Relaxed surfaces of VNiB (Pnma)

Miller indices refer to the conventional cell with roughly a = 5.6 Å, b = 3.1 Å, c = 6.5 Å. A slab's termination, or an adsorbate's site, needn't be the most stable one. Unless it was free, the lattice is the bulk crystal's, which may come from another functional.

A (101) slab (12 B, 12 Ni and 12 V atoms), relaxed in r2SCAN with the first 14 atoms held:
36
Lattice="3.1467 0 0 0 8.5144 0 0 0 27.0915" pbc="T T F"
B 0.787 0.934 11.386
Ni 2.36 5.875 11.493
Ni 0.787 7.511 12.211
B 2.36 3.938 12.318
Ni 0.787 2.673 12.713
V 2.36 0.737 13.111
V 0.787 5.202 13.351
B 2.36 6.937 13.405
B 0.787 1.577 14.511
V 2.36 3.312 14.565
V 0.787 7.777 14.806
Ni 2.36 5.841 15.203
B 0.787 4.576 15.599
Ni 2.36 1.003 15.705
Ni 2.36 2.071 7.4
Ni 0.787 3.858 8.008
B 2.36 0.279 8.274
Ni 0.787 7.529 8.477
V 2.36 5.576 8.971
V 0.787 1.536 9.126
B 2.36 3.32 9.113
B 0.787 6.443 10.272
V 2.36 8.168 10.349
V 0.787 4.155 10.592
Ni 2.36 2.213 10.961
Ni 0.787 2.657 16.412
B 2.36 7.566 16.549
Ni 0.787 6.325 16.917
V 2.36 4.361 17.377
V 0.787 0.349 17.56
B 2.36 2.046 17.659
B 0.787 5.23 18.633
V 2.36 6.833 18.831
V 0.787 2.941 18.916
Ni 2.36 0.877 19.459
B 0.787 8.185 19.575
